Relaxed structures from a DFT study of the reaction SiHCl2* → SiHCl* + Cl* (decomposition of an adsorbed fragment; the group's Cl moves to a surface Ge atom that is three or more bonds from its site, and its Si atom bonds to a surface Ge atom that is two bonds from its site) at the two atoms of one dimer (Ge-SiHCl2 and Ge-H) on otherwise clean Si(001)-2×1, with its top layer of Ge

They can include metastable forms and reference structures, such as a clean host or a free molecule. Learned potentials proposed many of the starting structures, and made any amorphous part.

A slab (Cl2Ge16H34Si97), relaxed in r2SCAN+rVV10 with the first 64 atoms held:
149
Lattice="15.3748 0 0 0 15.3748 0 0 0 25" pbc="T T F"
H 1.922 0.789 6
H 5.766 0.789 6
H 9.609 0.789 6
H 13.453 0.789 6
H 1.922 3.055 6
H 5.766 3.055 6
H 9.609 3.055 6
H 13.453 3.055 6
H 1.922 4.633 6
H 5.766 4.633 6
H 9.609 4.633 6
H 13.453 4.633 6
H 1.922 6.899 6
H 5.766 6.899 6
H 9.609 6.899 6
H 13.453 6.899 6
H 1.922 8.476 6
H 5.766 8.476 6
H 9.609 8.476 6
H 13.453 8.476 6
H 1.922 10.742 6
H 5.766 10.742 6
H 9.609 10.742 6
H 13.453 10.742 6
H 1.922 12.32 6
H 5.766 12.32 6
H 9.609 12.32 6
H 13.453 12.32 6
H 1.922 14.586 6
H 5.766 14.586 6
H 9.609 14.586 6
H 13.453 14.586 6
Si 1.922 1.922 6.968
Si 5.766 1.922 6.968
Si 9.609 1.922 6.968
Si 13.453 1.922 6.968
Si 1.922 5.766 6.968
Si 5.766 5.766 6.968
Si 9.609 5.766 6.968
Si 13.453 5.766 6.968
Si 1.922 9.609 6.968
Si 5.766 9.609 6.968
Si 9.609 9.609 6.968
Si 13.453 9.609 6.968
Si 1.922 13.453 6.968
Si 5.766 13.453 6.968
Si 9.609 13.453 6.968
Si 13.453 13.453 6.968
Si 0 1.922 8.327
Si 3.844 1.922 8.327
Si 7.687 1.922 8.327
Si 11.531 1.922 8.327
Si 0 5.766 8.327
Si 3.844 5.766 8.327
Si 7.687 5.766 8.327
Si 11.531 5.766 8.327
Si 0 9.609 8.327
Si 3.844 9.609 8.327
Si 7.687 9.609 8.327
Si 11.531 9.609 8.327
Si 0 13.453 8.327
Si 3.844 13.453 8.327
Si 7.687 13.453 8.327
Si 11.531 13.453 8.327
Si 3.892 0 9.681
Si 7.676 0 9.683
Si 11.586 0 9.682
Si 15.359 0 9.687
Si 3.862 3.845 9.686
Si 7.64 3.843 9.686
Si 11.545 3.842 9.681
Si 15.328 3.843 9.683
Si 3.896 7.687 9.687
Si 7.665 7.687 9.681
Si 11.572 7.687 9.684
Si 15.359 7.687 9.687
Si 3.862 11.53 9.685
Si 7.64 11.532 9.686
Si 11.545 11.533 9.681
Si 15.328 11.532 9.683
Si 1.944 0 10.964
Si 9.639 -0.001 10.959
Si 1.902 3.844 10.964
Si 9.592 3.843 10.965
Si 1.944 7.688 10.967
Si 9.619 7.687 10.96
Si 1.902 11.531 10.964
Si 9.593 11.531 10.965
Si 5.786 0 11.111
Si 13.475 0 11.127
Si 5.745 3.85 11.125
Si 13.43 3.837 11.113
Si 5.789 7.687 11.128
Si 13.467 7.688 11.119
Si 5.745 11.525 11.124
Si 13.43 11.538 11.113
Si 1.921 1.922 12.3
Si 9.612 1.918 12.297
Si 1.923 5.764 12.303
Si 9.57 5.764 12.287
Si 1.924 9.61 12.303
Si 9.57 9.61 12.286
Si 1.922 13.453 12.3
Si 9.613 13.455 12.297
Si 5.759 1.919 12.506
Si 13.449 1.924 12.522
Si 5.781 5.766 12.532
Si 13.463 5.759 12.507
Si 5.781 9.609 12.53
Si 13.462 9.616 12.507
Si 5.759 13.457 12.506
Si 13.449 13.45 12.523
Si 11.441 5.788 13.743
Si 11.44 9.589 13.744
Si 3.769 1.794 13.793
Si 11.452 1.786 13.805
Si 0.074 2.05 13.794
Si 7.756 2.038 13.774
Si 0.076 5.631 13.798
Si 7.785 5.674 13.809
Si 3.775 5.896 13.794
Si 3.776 9.481 13.794
Si 0.076 9.74 13.797
Si 7.785 9.699 13.807
Si 0.075 13.321 13.794
Si 7.757 13.334 13.776
Si 3.769 13.583 13.793
Si 11.452 13.591 13.805
Ge 8.619 -0.001 14.599
Ge 2.912 3.847 14.605
Ge 10.515 3.792 14.631
Ge 0.935 7.686 14.602
Ge 2.913 11.531 14.605
Ge 10.515 11.586 14.633
Ge 0.936 15.373 14.603
Ge 8.303 7.688 15.012
Ge 10.795 7.689 15.038
Ge 3.317 0.001 15.407
Ge 11.002 0.001 15.417
Ge 0.528 3.839 15.412
Ge 8.142 3.828 15.391
Ge 3.313 7.689 15.406
Ge 0.53 11.533 15.411
Ge 8.14 11.544 15.392
H 11.39 7.689 16.451
Si 7.701 7.698 17.309
H 6.244 7.733 17.568
Cl 8.524 9.337 18.243
Cl 8.449 6.03 18.251

A slab (Cl2Ge16H34Si97), relaxed in r2SCAN+rVV10 with the first 64 atoms held:
149
Lattice="15.3748 0 0 0 15.3748 0 0 0 25" pbc="T T F"
H 1.922 0.789 6
H 5.766 0.789 6
H 9.609 0.789 6
H 13.453 0.789 6
H 1.922 3.055 6
H 5.766 3.055 6
H 9.609 3.055 6
H 13.453 3.055 6
H 1.922 4.633 6
H 5.766 4.633 6
H 9.609 4.633 6
H 13.453 4.633 6
H 1.922 6.899 6
H 5.766 6.899 6
H 9.609 6.899 6
H 13.453 6.899 6
H 1.922 8.476 6
H 5.766 8.476 6
H 9.609 8.476 6
H 13.453 8.476 6
H 1.922 10.742 6
H 5.766 10.742 6
H 9.609 10.742 6
H 13.453 10.742 6
H 1.922 12.32 6
H 5.766 12.32 6
H 9.609 12.32 6
H 13.453 12.32 6
H 1.922 14.586 6
H 5.766 14.586 6
H 9.609 14.586 6
H 13.453 14.586 6
Si 1.922 1.922 6.968
Si 5.766 1.922 6.968
Si 9.609 1.922 6.968
Si 13.453 1.922 6.968
Si 1.922 5.766 6.968
Si 5.766 5.766 6.968
Si 9.609 5.766 6.968
Si 13.453 5.766 6.968
Si 1.922 9.609 6.968
Si 5.766 9.609 6.968
Si 9.609 9.609 6.968
Si 13.453 9.609 6.968
Si 1.922 13.453 6.968
Si 5.766 13.453 6.968
Si 9.609 13.453 6.968
Si 13.453 13.453 6.968
Si 0 1.922 8.327
Si 3.844 1.922 8.327
Si 7.687 1.922 8.327
Si 11.531 1.922 8.327
Si 0 5.766 8.327
Si 3.844 5.766 8.327
Si 7.687 5.766 8.327
Si 11.531 5.766 8.327
Si 0 9.609 8.327
Si 3.844 9.609 8.327
Si 7.687 9.609 8.327
Si 11.531 9.609 8.327
Si 0 13.453 8.327
Si 3.844 13.453 8.327
Si 7.687 13.453 8.327
Si 11.531 13.453 8.327
Si 3.859 0 9.688
Si 7.638 0 9.688
Si 11.54 0 9.689
Si 15.323 0 9.685
Si 3.889 3.842 9.681
Si 7.673 3.841 9.679
Si 11.583 3.841 9.683
Si 15.357 3.844 9.686
Si 3.856 7.687 9.684
Si 7.646 7.687 9.682
Si 11.555 7.687 9.679
Si 15.323 7.687 9.687
Si 3.889 11.533 9.681
Si 7.674 11.534 9.679
Si 11.583 11.533 9.683
Si 15.358 11.531 9.686
Si 1.899 0.001 10.965
Si 9.582 0 10.978
Si 1.942 3.845 10.964
Si 9.629 3.837 10.956
Si 1.899 7.688 10.967
Si 9.599 7.687 10.955
Si 1.943 11.532 10.964
Si 9.63 11.538 10.956
Si 5.745 0 11.127
Si 13.428 0 11.121
Si 5.787 3.834 11.109
Si 13.475 3.847 11.125
Si 5.748 7.687 11.111
Si 13.431 7.687 11.128
Si 5.787 11.54 11.109
Si 13.475 11.527 11.125
Si 1.922 1.923 12.301
Si 9.614 1.928 12.312
Si 1.92 5.765 12.303
Si 9.655 5.757 12.27
Si 1.921 9.612 12.302
Si 9.656 9.618 12.269
Si 9.614 13.447 12.314
Si 1.923 13.454 12.301
Si 5.768 1.924 12.523
Si 13.454 1.922 12.517
Si 5.748 5.759 12.495
Si 13.439 5.763 12.528
Si 5.747 9.616 12.495
Si 13.439 9.61 12.528
Si 5.769 13.45 12.523
Si 13.454 13.452 12.516
Si 7.775 5.783 13.712
Si 7.776 9.593 13.709
Si 0.075 1.792 13.795
Si 7.763 1.792 13.809
Si 3.769 2.052 13.795
Si 11.464 2.051 13.803
Si 3.769 5.632 13.797
Si 11.432 5.673 13.798
Si 0.069 5.892 13.792
Si 0.07 9.478 13.793
Si 3.769 9.742 13.797
Si 11.433 9.701 13.797
Si 3.771 13.322 13.795
Si 11.465 13.322 13.805
Si 0.075 13.579 13.794
Si 7.763 13.583 13.811
Ge 2.909 -0.001 14.603
Ge 10.602 -0.001 14.606
Ge 0.933 3.843 14.608
Ge 8.688 3.803 14.648
Ge 2.913 7.687 14.605
Ge 0.934 11.526 14.606
Ge 8.687 11.571 14.65
Ge 8.44 7.688 14.98
Ge 10.935 7.687 14.987
Ge 8.22 0 15.411
Ge 3.319 3.841 15.414
Ge 11.069 3.859 15.416
Ge 0.53 7.685 15.404
Ge 3.32 11.532 15.414
Ge 11.069 11.513 15.416
Ge 0.527 15.372 15.407
H 11.394 7.688 16.453
H 5.881 7.701 16.979
Si 7.361 7.699 17.07
Cl 7.899 6.021 18.126
Cl 7.904 9.389 18.104

A slab (Cl2Ge16H36Si97), relaxed in r2SCAN+rVV10 with the first 64 atoms held:
151
Lattice="15.3748 0 0 0 15.3748 0 0 0 25" pbc="T T F"
H 1.922 0.789 6
H 5.766 0.789 6
H 9.609 0.789 6
H 13.453 0.789 6
H 1.922 3.055 6
H 5.766 3.055 6
H 9.609 3.055 6
H 13.453 3.055 6
H 1.922 4.633 6
H 5.766 4.633 6
H 9.609 4.633 6
H 13.453 4.633 6
H 1.922 6.899 6
H 5.766 6.899 6
H 9.609 6.899 6
H 13.453 6.899 6
H 1.922 8.476 6
H 5.766 8.476 6
H 9.609 8.476 6
H 13.453 8.476 6
H 1.922 10.742 6
H 5.766 10.742 6
H 9.609 10.742 6
H 13.453 10.742 6
H 1.922 12.32 6
H 5.766 12.32 6
H 9.609 12.32 6
H 13.453 12.32 6
H 1.922 14.586 6
H 5.766 14.586 6
H 9.609 14.586 6
H 13.453 14.586 6
Si 1.922 1.922 6.968
Si 5.766 1.922 6.968
Si 9.609 1.922 6.968
Si 13.453 1.922 6.968
Si 1.922 5.766 6.968
Si 5.766 5.766 6.968
Si 9.609 5.766 6.968
Si 13.453 5.766 6.968
Si 1.922 9.609 6.968
Si 5.766 9.609 6.968
Si 9.609 9.609 6.968
Si 13.453 9.609 6.968
Si 1.922 13.453 6.968
Si 5.766 13.453 6.968
Si 9.609 13.453 6.968
Si 13.453 13.453 6.968
Si 0 1.922 8.327
Si 3.844 1.922 8.327
Si 7.687 1.922 8.327
Si 11.531 1.922 8.327
Si 0 5.766 8.327
Si 3.844 5.766 8.327
Si 7.687 5.766 8.327
Si 11.531 5.766 8.327
Si 0 9.609 8.327
Si 3.844 9.609 8.327
Si 7.687 9.609 8.327
Si 11.531 9.609 8.327
Si 0 13.453 8.327
Si 3.844 13.453 8.327
Si 7.687 13.453 8.327
Si 11.531 13.453 8.327
Si 7.639 -0.001 9.694
Si 15.323 0 9.688
Si 3.89 3.845 9.691
Si 7.668 3.843 9.689
Si 11.554 3.848 9.7
Si 15.344 3.842 9.687
Si 3.865 7.681 9.675
Si 7.646 7.684 9.679
Si 11.568 7.673 9.667
Si 15.341 7.684 9.682
Si 3.887 11.539 9.676
Si 7.669 11.536 9.674
Si 11.589 11.545 9.665
Si 15.366 11.535 9.681
Si 3.864 15.372 9.698
Si 11.531 15.371 9.698
Si 9.615 7.654 10.927
Si 9.641 11.561 10.923
Si 1.896 0 10.974
Si 1.928 3.841 10.961
Si 9.603 3.857 11.003
Si 1.916 7.688 10.961
Si 1.943 11.533 10.966
Si 9.575 15.358 11.002
Si 13.425 0.005 11.125
Si 5.791 3.846 11.132
Si 13.455 3.844 11.128
Si 5.746 7.677 11.107
Si 13.449 7.674 11.111
Si 13.476 11.542 11.104
Si 5.778 11.55 11.101
Si 5.753 15.365 11.147
Si 9.713 9.609 12.151
Si 1.921 1.925 12.308
Si 9.599 1.919 12.325
Si 1.941 5.76 12.282
Si 9.592 5.787 12.345
Si 1.985 9.611 12.289
Si 9.548 13.424 12.338
Si 1.922 13.45 12.312
Si 5.767 1.924 12.532
Si 13.442 1.924 12.533
Si 5.749 5.77 12.536
Si 13.403 5.763 12.531
Si 5.751 9.617 12.454
Si 13.476 9.614 12.476
Si 13.457 13.453 12.517
Si 5.785 13.439 12.556
Si 7.853 9.624 13.483
Si 0.065 5.797 13.744
Si 0.102 9.586 13.732
Si 11.466 9.606 13.702
Si 0.071 1.791 13.805
Si 7.757 1.8 13.824
Si 3.768 2.05 13.805
Si 11.448 2.059 13.823
Si 3.741 5.643 13.785
Si 11.4 5.693 13.831
Si 3.791 9.722 13.797
Si 3.773 13.319 13.805
Si 11.439 13.414 13.767
Si 0.072 13.59 13.811
Si 7.724 5.872 13.865
Si 7.763 13.484 13.898
Ge 0.996 3.803 14.635
Ge 1.01 11.581 14.637
Ge 2.912 15.37 14.611
Ge 10.53 0.04 14.65
Ge 8.66 3.832 14.676
Ge 3.232 7.68 14.923
Ge 0.739 7.691 15.033
Ge 10.88 7.71 15.005
Ge 8.391 7.886 15.049
Ge 8.336 11.394 15.027
Ge 10.824 11.477 15.02
Ge 0.527 0.005 15.414
Ge 3.372 3.852 15.425
Ge 11.043 3.866 15.426
Ge 3.387 11.519 15.426
Ge 8.162 15.362 15.437
H 6.018 9.635 16.263
H 11.428 7.785 16.438
H 11.419 11.464 16.434
H 0.185 7.702 16.46
Si 7.49 9.636 16.482
Cl 3.966 7.612 16.992
Cl 7.829 9.633 18.514

A slab (Cl2Ge16H34Si97), relaxed in r2SCAN+rVV10 with the first 64 atoms held:
149
Lattice="15.3748 0 0 0 15.3748 0 0 0 25" pbc="T T F"
H 1.922 0.789 6
H 5.766 0.789 6
H 9.609 0.789 6
H 13.453 0.789 6
H 1.922 3.055 6
H 5.766 3.055 6
H 9.609 3.055 6
H 13.453 3.055 6
H 1.922 4.633 6
H 5.766 4.633 6
H 9.609 4.633 6
H 13.453 4.633 6
H 1.922 6.899 6
H 5.766 6.899 6
H 9.609 6.899 6
H 13.453 6.899 6
H 1.922 8.476 6
H 5.766 8.476 6
H 9.609 8.476 6
H 13.453 8.476 6
H 1.922 10.742 6
H 5.766 10.742 6
H 9.609 10.742 6
H 13.453 10.742 6
H 1.922 12.32 6
H 5.766 12.32 6
H 9.609 12.32 6
H 13.453 12.32 6
H 1.922 14.586 6
H 5.766 14.586 6
H 9.609 14.586 6
H 13.453 14.586 6
Si 1.922 1.922 6.968
Si 5.766 1.922 6.968
Si 9.609 1.922 6.968
Si 13.453 1.922 6.968
Si 1.922 5.766 6.968
Si 5.766 5.766 6.968
Si 9.609 5.766 6.968
Si 13.453 5.766 6.968
Si 1.922 9.609 6.968
Si 5.766 9.609 6.968
Si 9.609 9.609 6.968
Si 13.453 9.609 6.968
Si 1.922 13.453 6.968
Si 5.766 13.453 6.968
Si 9.609 13.453 6.968
Si 13.453 13.453 6.968
Si 0 1.922 8.327
Si 3.844 1.922 8.327
Si 7.687 1.922 8.327
Si 11.531 1.922 8.327
Si 0 5.766 8.327
Si 3.844 5.766 8.327
Si 7.687 5.766 8.327
Si 11.531 5.766 8.327
Si 0 9.609 8.327
Si 3.844 9.609 8.327
Si 7.687 9.609 8.327
Si 11.531 9.609 8.327
Si 0 13.453 8.327
Si 3.844 13.453 8.327
Si 7.687 13.453 8.327
Si 11.531 13.453 8.327
Si 15.324 0.001 9.686
Si 3.888 3.846 9.691
Si 7.667 3.843 9.686
Si 11.553 3.848 9.699
Si 15.345 3.843 9.687
Si 3.861 7.681 9.675
Si 7.644 7.684 9.679
Si 11.566 7.674 9.667
Si 15.342 7.684 9.683
Si 3.888 11.538 9.677
Si 7.674 11.537 9.676
Si 11.589 11.546 9.666
Si 15.369 11.534 9.682
Si 3.864 15.372 9.696
Si 7.64 15.373 9.694
Si 11.528 15.37 9.699
Si 9.613 7.656 10.929
Si 9.646 11.567 10.931
Si 1.897 0 10.971
Si 1.927 3.842 10.964
Si 9.6 3.858 11
Si 1.914 7.686 10.969
Si 1.945 11.529 10.971
Si 9.574 15.355 11.006
Si 13.426 0.007 11.122
Si 5.792 3.844 11.128
Si 13.454 3.842 11.126
Si 5.742 7.675 11.104
Si 13.447 7.672 11.107
Si 13.477 11.544 11.102
Si 5.781 11.552 11.099
Si 5.753 15.366 11.144
Si 9.711 9.613 12.155
Si 1.92 1.923 12.307
Si 9.598 1.922 12.321
Si 1.944 5.764 12.296
Si 9.589 5.787 12.342
Si 1.992 9.605 12.303
Si 1.925 13.451 12.309
Si 5.752 9.617 12.446
Si 9.547 13.423 12.357
Si 5.766 1.924 12.529
Si 13.441 1.922 12.531
Si 5.751 5.767 12.532
Si 13.394 5.762 12.527
Si 13.474 9.612 12.468
Si 13.465 13.455 12.512
Si 5.784 13.442 12.554
Si 7.847 9.62 13.482
Si 0.048 5.795 13.748
Si 0.089 9.583 13.736
Si 11.475 9.602 13.703
Si 0.069 1.788 13.802
Si 7.756 1.799 13.82
Si 3.767 2.052 13.802
Si 11.444 2.057 13.816
Si 3.751 5.631 13.786
Si 11.394 5.689 13.829
Si 3.805 9.73 13.802
Si 3.773 13.318 13.802
Si 11.458 13.413 13.775
Si 0.077 13.592 13.807
Si 7.724 5.871 13.863
Si 7.754 13.492 13.904
Ge 10.537 0.034 14.648
Ge 0.985 3.803 14.633
Ge 1.003 11.578 14.631
Ge 2.914 15.371 14.607
Ge 8.659 3.83 14.673
Ge 3.276 7.677 14.919
Ge 0.761 7.688 15.017
Ge 10.88 7.705 15.003
Ge 8.39 7.885 15.048
Ge 8.31 11.395 15.026
Ge 10.809 11.477 15.008
Ge 0.53 0.005 15.413
Ge 3.363 3.847 15.428
Ge 11.041 3.86 15.423
Ge 3.382 11.524 15.428
Ge 8.167 15.368 15.439
H 6.004 9.624 16.236
H 11.427 7.777 16.437
Si 7.473 9.631 16.475
Cl 4.013 7.596 16.984
Cl 7.784 9.63 18.511

A slab (Cl2Ge16H34Si97), relaxed in r2SCAN+rVV10 with the first 64 atoms held:
149
Lattice="15.3748 0 0 0 15.3748 0 0 0 25" pbc="T T F"
H 1.922 0.789 6
H 5.766 0.789 6
H 9.609 0.789 6
H 13.453 0.789 6
H 1.922 3.055 6
H 5.766 3.055 6
H 9.609 3.055 6
H 13.453 3.055 6
H 1.922 4.633 6
H 5.766 4.633 6
H 9.609 4.633 6
H 13.453 4.633 6
H 1.922 6.899 6
H 5.766 6.899 6
H 9.609 6.899 6
H 13.453 6.899 6
H 1.922 8.476 6
H 5.766 8.476 6
H 9.609 8.476 6
H 13.453 8.476 6
H 1.922 10.742 6
H 5.766 10.742 6
H 9.609 10.742 6
H 13.453 10.742 6
H 1.922 12.32 6
H 5.766 12.32 6
H 9.609 12.32 6
H 13.453 12.32 6
H 1.922 14.586 6
H 5.766 14.586 6
H 9.609 14.586 6
H 13.453 14.586 6
Si 1.922 1.922 6.968
Si 5.766 1.922 6.968
Si 9.609 1.922 6.968
Si 13.453 1.922 6.968
Si 1.922 5.766 6.968
Si 5.766 5.766 6.968
Si 9.609 5.766 6.968
Si 13.453 5.766 6.968
Si 1.922 9.609 6.968
Si 5.766 9.609 6.968
Si 9.609 9.609 6.968
Si 13.453 9.609 6.968
Si 1.922 13.453 6.968
Si 5.766 13.453 6.968
Si 9.609 13.453 6.968
Si 13.453 13.453 6.968
Si 0 1.922 8.327
Si 3.844 1.922 8.327
Si 7.687 1.922 8.327
Si 11.531 1.922 8.327
Si 0 5.766 8.327
Si 3.844 5.766 8.327
Si 7.687 5.766 8.327
Si 11.531 5.766 8.327
Si 0 9.609 8.327
Si 3.844 9.609 8.327
Si 7.687 9.609 8.327
Si 11.531 9.609 8.327
Si 0 13.453 8.327
Si 3.844 13.453 8.327
Si 7.687 13.453 8.327
Si 11.531 13.453 8.327
Si 3.867 0.006 9.698
Si 7.646 0.003 9.699
Si 11.529 0.009 9.696
Si 15.321 0.001 9.689
Si 3.878 3.838 9.673
Si 7.663 3.839 9.664
Si 11.593 3.834 9.664
Si 15.36 3.843 9.683
Si 3.859 7.691 9.682
Si 7.655 7.689 9.68
Si 11.571 7.698 9.661
Si 15.331 7.687 9.688
Si 3.896 11.528 9.693
Si 7.673 11.531 9.69
Si 11.56 11.526 9.702
Si 15.351 11.528 9.694
Si 9.632 3.811 10.902
Si 9.628 7.722 10.926
Si 9.582 0.022 11.01
Si 1.939 3.842 10.966
Si 1.906 7.689 10.97
Si 1.941 11.53 10.969
Si 9.61 11.519 11.002
Si 1.899 15.373 10.968
Si 5.759 0.018 11.148
Si 5.772 3.835 11.089
Si 13.476 3.835 11.113
Si 5.751 7.706 11.102
Si 13.433 7.678 11.119
Si 5.796 11.536 11.136
Si 13.459 11.514 11.134
Si 13.417 15.372 11.122
Si 9.701 5.754 12.132
Si 1.908 1.922 12.305
Si 9.562 1.968 12.335
Si 1.93 5.763 12.303
Si 1.922 9.61 12.31
Si 9.61 9.585 12.332
Si 1.92 13.451 12.307
Si 9.593 13.46 12.317
Si 13.428 1.921 12.531
Si 13.445 5.749 12.524
Si 5.742 5.762 12.461
Si 5.775 9.604 12.548
Si 13.434 13.448 12.525
Si 5.778 13.462 12.544
Si 5.773 1.957 12.563
Si 13.428 9.587 12.551
Si 7.846 5.776 13.477
Si 11.407 5.615 13.719
Si 0.058 1.784 13.799
Si 3.754 2.066 13.801
Si 11.418 2.092 13.789
Si 3.781 5.64 13.798
Si 0.075 5.881 13.787
Si 0.068 9.465 13.799
Si 7.781 9.557 13.824
Si 11.419 9.614 13.826
Si 3.77 9.751 13.808
Si 3.77 13.328 13.802
Si 11.445 13.273 13.808
Si 0.063 13.569 13.791
Si 7.784 13.576 13.8
Si 7.762 2.031 13.882
Ge 2.902 0.006 14.608
Ge 0.933 3.833 14.61
Ge 2.916 7.694 14.608
Ge 0.931 11.52 14.609
Ge 10.529 15.357 14.599
Ge 10.844 7.59 15.025
Ge 8.493 11.572 15.039
Ge 8.508 4.049 15.103
Ge 8.372 7.528 15.086
Ge 8.193 0.054 15.383
Ge 3.315 3.852 15.423
Ge 0.533 7.671 15.41
Ge 3.314 11.54 15.429
Ge 0.518 15.363 15.409
Ge 11.02 3.892 15.49
Ge 11.002 11.478 15.456
H 5.979 5.773 16.224
H 11.414 7.501 16.448
Si 7.45 5.762 16.477
Cl 7.393 11.543 16.945
Cl 7.727 5.79 18.517

A slab (Cl2Ge16H34Si97), relaxed in r2SCAN+rVV10 with the first 64 atoms held:
149
Lattice="15.3748 0 0 0 15.3748 0 0 0 25" pbc="T T F"
H 1.922 0.789 6
H 5.766 0.789 6
H 9.609 0.789 6
H 13.453 0.789 6
H 1.922 3.055 6
H 5.766 3.055 6
H 9.609 3.055 6
H 13.453 3.055 6
H 1.922 4.633 6
H 5.766 4.633 6
H 9.609 4.633 6
H 13.453 4.633 6
H 1.922 6.899 6
H 5.766 6.899 6
H 9.609 6.899 6
H 13.453 6.899 6
H 1.922 8.476 6
H 5.766 8.476 6
H 9.609 8.476 6
H 13.453 8.476 6
H 1.922 10.742 6
H 5.766 10.742 6
H 9.609 10.742 6
H 13.453 10.742 6
H 1.922 12.32 6
H 5.766 12.32 6
H 9.609 12.32 6
H 13.453 12.32 6
H 1.922 14.586 6
H 5.766 14.586 6
H 9.609 14.586 6
H 13.453 14.586 6
Si 1.922 1.922 6.968
Si 5.766 1.922 6.968
Si 9.609 1.922 6.968
Si 13.453 1.922 6.968
Si 1.922 5.766 6.968
Si 5.766 5.766 6.968
Si 9.609 5.766 6.968
Si 13.453 5.766 6.968
Si 1.922 9.609 6.968
Si 5.766 9.609 6.968
Si 9.609 9.609 6.968
Si 13.453 9.609 6.968
Si 1.922 13.453 6.968
Si 5.766 13.453 6.968
Si 9.609 13.453 6.968
Si 13.453 13.453 6.968
Si 0 1.922 8.327
Si 3.844 1.922 8.327
Si 7.687 1.922 8.327
Si 11.531 1.922 8.327
Si 0 5.766 8.327
Si 3.844 5.766 8.327
Si 7.687 5.766 8.327
Si 11.531 5.766 8.327
Si 0 9.609 8.327
Si 3.844 9.609 8.327
Si 7.687 9.609 8.327
Si 11.531 9.609 8.327
Si 0 13.453 8.327
Si 3.844 13.453 8.327
Si 7.687 13.453 8.327
Si 11.531 13.453 8.327
Si 7.643 -0.001 9.697
Si 15.323 -0.001 9.688
Si 3.884 3.846 9.691
Si 7.668 3.846 9.689
Si 11.564 3.848 9.701
Si 15.349 3.846 9.684
Si 3.857 7.684 9.68
Si 7.648 7.688 9.68
Si 11.573 7.674 9.666
Si 15.334 7.688 9.687
Si 3.875 11.536 9.677
Si 7.665 11.538 9.674
Si 11.597 11.54 9.668
Si 15.363 11.533 9.681
Si 3.867 15.368 9.694
Si 11.531 15.367 9.702
Si 9.62 7.671 10.922
Si 9.638 11.569 10.914
Si 1.927 3.851 10.964
Si 9.608 3.867 10.996
Si 1.908 7.686 10.967
Si 1.935 11.517 10.97
Si 9.574 15.347 11.013
Si 1.903 15.369 10.963
Si 13.426 -0.002 11.126
Si 5.786 3.85 11.128
Si 13.467 3.861 11.13
Si 5.747 7.679 11.107
Si 13.441 7.69 11.122
Si 5.768 11.536 11.096
Si 13.483 11.53 11.113
Si 5.756 15.352 11.144
Si 9.722 9.626 12.148
Si 1.919 1.921 12.286
Si 9.622 1.926 12.313
Si 1.93 5.764 12.297
Si 9.608 5.802 12.33
Si 1.961 9.604 12.306
Si 1.909 13.446 12.296
Si 9.57 13.415 12.356
Si 5.762 1.921 12.524
Si 13.461 1.929 12.525
Si 5.74 9.618 12.491
Si 13.468 9.617 12.533
Si 13.44 13.444 12.534
Si 5.739 5.775 12.551
Si 13.445 5.778 12.559
Si 5.777 13.423 12.571
Si 7.858 9.604 13.476
Si 11.436 9.746 13.735
Si 0.087 1.802 13.791
Si 7.761 1.759 13.793
Si 3.758 2.062 13.785
Si 11.472 2.075 13.808
Si 3.729 5.687 13.79
Si 11.418 5.751 13.817
Si 0.089 5.926 13.799
Si 7.742 5.865 13.833
Si 0.103 9.459 13.785
Si 3.765 9.675 13.807
Si 3.753 13.287 13.792
Si 11.442 13.28 13.805
Si 0.07 13.565 13.799
Si 7.76 13.332 13.896
Ge 10.605 -0.001 14.595
Ge 0.986 3.861 14.61
Ge 0.984 11.511 14.619
Ge 2.875 15.37 14.598
Ge 8.698 3.801 14.652
Ge 3.069 7.675 15.006
Ge 10.876 7.778 15.007
Ge 8.392 7.866 15.075
Ge 8.511 11.328 15.09
Ge 8.244 15.303 15.346
Ge 3.345 3.866 15.423
Ge 11.06 3.889 15.421
Ge 3.348 11.504 15.437
Ge 0.513 15.37 15.422
Ge 0.552 7.694 15.462
Ge 11.031 11.477 15.456
H 5.973 9.645 16.105
H 11.423 7.829 16.441
Si 7.42 9.625 16.444
Cl 4.089 7.585 16.962
Cl 7.593 9.59 18.494
